ZrTi3Ge2 (Fmm2)

ZrTi3Ge2 was derived from Zr2Ge (I4/mcm; itself a constructed crystal) by replacing 75% of the Zr by Ti in an ordered pattern.

How was it computed?
We optimised the atoms and lattice with plane-wave r2SCAN in VASP, keeping the symmetry. For comparison we relaxed it with PBEsol (VASP) and the machine-learned potential MACE-MPA-0.

Computing times, on virtual CPUs of a shared Intel Xeon server
Method | k-points | One run
r2SCAN (VASP) | 9×9×9 | not given
r2SCAN (GPAW) | 9×9×9 | 5.1 min on 8 CPUs
PBEsol (VASP) | 9×9×9 | not given
rMS-RPBEl (VASP) | 9×9×9 | not given
MACE-MPA-0 | n/a | under 1 s on 1 CPU
One run is the wall time to compute the 6-atom cell from scratch, at fixed geometry with those k-points, plus any analysis of its bands, orbitals and charges, which differs between methods.

The density of states is a broadened average over interpolated bands, and can be 20% or more from the value at the Fermi level itself.

Where are the atoms?
The crystal is orthorhombic (Fmm2). Its primitive cell in POSCAR format:
ZrTi3Ge2
1.0
-3.1144 3.1144 2.587
3.1144 -3.1144 2.587
3.1979 3.1979 -2.587
Ge Ti Zr
2 3 1
Direct
0.2463 0.2537 0
0.7463 0.7537 0
0.6513 0.1529 0.8041
0.3471 0.8487 0.1959
0.1589 0.3411 0.5
0.85 0.65 0.5

What is known of its stability?
At 0 K, MACE-MPA-0 finds no imaginary vibration in a supercell of 48 atoms. Its r2SCAN energy of mixing from Zr2Ge and Ti2Ge in the I4/mcm structure is +33 meV/atom.

What does the calculation predict?
Property | r2SCAN | PBEsol | MACE-MPA-0
Formation energy (eV/atom) | −0.638 | −0.642 | −0.564
Volume per atom (Å³) | 17.18 | 16.74 | 17.08
Bulk modulus (GPa) | n/a | n/a | 135
Density of states within 0.4 eV of E_F (states/eV per atom) | 0.62 | 0.71 | n/a

It has no band gap in r2SCAN, and the states at the Fermi level are mainly Ti d.